Relaxed structures: Y2TaCo2

Biaxial strain was applied to Y2TaCo2 in the (001) plane. Positive strain is tensile. Indices refer to the conventional cell of the ordered crystal (Immm). The atoms and the rest of the lattice relaxed, so that the only stress is the imposed one.

Y2TaCo2 (Immm), relaxed in PBEsol (GPAW):
{"group": "Immm", "cell": {"a": 3.83, "b": 5.423, "c": 8.978}, "sites": [["Co", "4g", 0, 0.2816, 0], ["Ta", "2b", 0, 0.5, 0.5], ["Y", "4i", 0, 0, 0.2959]]}

Y2TaCo2 (Immm), relaxed in SOGGA (VASP):
{"group": "Immm", "cell": {"a": 3.797, "b": 5.421, "c": 8.974}, "sites": [["Co", "4g", 0, 0.2818, 0], ["Ta", "2b", 0, 0.5, 0.5], ["Y", "4i", 0, 0, 0.2959]]}

Y2TaCo2 (Immm), -3% biaxial strain in the (001) plane, relaxed in r2SCAN (VASP):
{"group": "Immm", "cell": {"a": 3.697, "b": 5.32, "c": 9.446}, "sites": [["Co", "4g", 0, 0.2922, 0], ["Ta", "2b", 0, 0.5, 0.5], ["Y", "4i", 0, 0, 0.294]]}

Y2TaCo2 (Immm), -3% biaxial strain in the (001) plane, relaxed in PBEsol (GPAW):
{"group": "Immm", "cell": {"a": 3.714, "b": 5.26, "c": 9.232}, "sites": [["Co", "4g", 0, 0.2868, 0], ["Ta", "2b", 0, 0.5, 0.5], ["Y", "4i", 0, 0, 0.295]]}

Y2TaCo2 (Immm), -3% biaxial strain in the (001) plane, relaxed in SOGGA (VASP):
{"group": "Immm", "cell": {"a": 3.683, "b": 5.258, "c": 9.226}, "sites": [["Co", "4g", 0, 0.2877, 0], ["Ta", "2b", 0, 0.5, 0.5], ["Y", "4i", 0, 0, 0.2949]]}

Y2TaCo2 (Immm), -1.5% biaxial strain in the (001) plane, relaxed in r2SCAN (VASP):
{"group": "Immm", "cell": {"a": 3.754, "b": 5.402, "c": 9.312}, "sites": [["Co", "4g", 0, 0.2895, 0], ["Ta", "2b", 0, 0.5, 0.5], ["Y", "4i", 0, 0, 0.2943]]}

Y2TaCo2 (Immm), -1.5% biaxial strain in the (001) plane, relaxed in PBEsol (GPAW):
{"group": "Immm", "cell": {"a": 3.772, "b": 5.342, "c": 9.105}, "sites": [["Co", "4g", 0, 0.2845, 0], ["Ta", "2b", 0, 0.5, 0.5], ["Y", "4i", 0, 0, 0.2954]]}

Y2TaCo2 (Immm), -1.5% biaxial strain in the (001) plane, relaxed in SOGGA (VASP):
{"group": "Immm", "cell": {"a": 3.74, "b": 5.34, "c": 9.1}, "sites": [["Co", "4g", 0, 0.2851, 0], ["Ta", "2b", 0, 0.5, 0.5], ["Y", "4i", 0, 0, 0.2954]]}

Y2TaCo2 (Immm), +1.5% biaxial strain in the (001) plane, relaxed in r2SCAN (VASP):
{"group": "Immm", "cell": {"a": 3.868, "b": 5.567, "c": 9.048}, "sites": [["Co", "4g", 0, 0.2798, 0], ["Ta", "2b", 0, 0.5, 0.5], ["Y", "4i", 0, 0, 0.2957]]}

Y2TaCo2 (Immm), +1.5% biaxial strain in the (001) plane, relaxed in PBEsol (GPAW):
{"group": "Immm", "cell": {"a": 3.887, "b": 5.504, "c": 8.853}, "sites": [["Co", "4g", 0, 0.2778, 0], ["Ta", "2b", 0, 0.5, 0.5], ["Y", "4i", 0, 0, 0.2966]]}

Y2TaCo2 (Immm), +1.5% biaxial strain in the (001) plane, relaxed in SOGGA (VASP):
{"group": "Immm", "cell": {"a": 3.854, "b": 5.502, "c": 8.848}, "sites": [["Co", "4g", 0, 0.2773, 0], ["Ta", "2b", 0, 0.5, 0.5], ["Y", "4i", 0, 0, 0.2967]]}

Y2TaCo2 (Immm), +3% biaxial strain in the (001) plane, relaxed in r2SCAN (VASP) (doubtful):
{"group": "Immm", "cell": {"a": 3.925, "b": 5.649, "c": 8.912}, "sites": [["Co", "4g", 0, 0.2707, 0], ["Ta", "2b", 0, 0.5, 0.5], ["Y", "4i", 0, 0, 0.297]]}

Y2TaCo2 (Immm), +3% biaxial strain in the (001) plane, relaxed in PBEsol (GPAW):
{"group": "Immm", "cell": {"a": 3.944, "b": 5.586, "c": 8.727}, "sites": [["Co", "4g", 0, 0.2722, 0], ["Ta", "2b", 0, 0.5, 0.5], ["Y", "4i", 0, 0, 0.2974]]}

Y2TaCo2 (Immm), +3% biaxial strain in the (001) plane, relaxed in SOGGA (VASP):
{"group": "Immm", "cell": {"a": 3.911, "b": 5.584, "c": 8.721}, "sites": [["Co", "4g", 0, 0.2711, 0], ["Ta", "2b", 0, 0.5, 0.5], ["Y", "4i", 0, 0, 0.2977]]}

Y2TaCo2 (Immm), +3% biaxial strain in the (001) plane, other dimensions held, relaxed in r2SCAN (VASP):
{"group": "Immm", "cell": {"a": 3.925, "b": 5.649, "c": 9.182}, "sites": [["Co", "4g", 0, 0.2748, 0], ["Ta", "2b", 0, 0.5, 0.5], ["Y", "4i", 0, 0, 0.2968]]}

Y2TaCo2 (Immm), +3% biaxial strain in the (001) plane, other dimensions held, relaxed in PBEsol (GPAW):
{"group": "Immm", "cell": {"a": 3.944, "b": 5.586, "c": 8.979}, "sites": [["Co", "4g", 0, 0.2743, 0], ["Ta", "2b", 0, 0.5, 0.5], ["Y", "4i", 0, 0, 0.2974]]}

Y2TaCo2 (Immm), +3% biaxial strain in the (001) plane, other dimensions held, relaxed in SOGGA (VASP):
{"group": "Immm", "cell": {"a": 3.911, "b": 5.584, "c": 8.974}, "sites": [["Co", "4g", 0, 0.2732, 0], ["Ta", "2b", 0, 0.5, 0.5], ["Y", "4i", 0, 0, 0.2976]]}
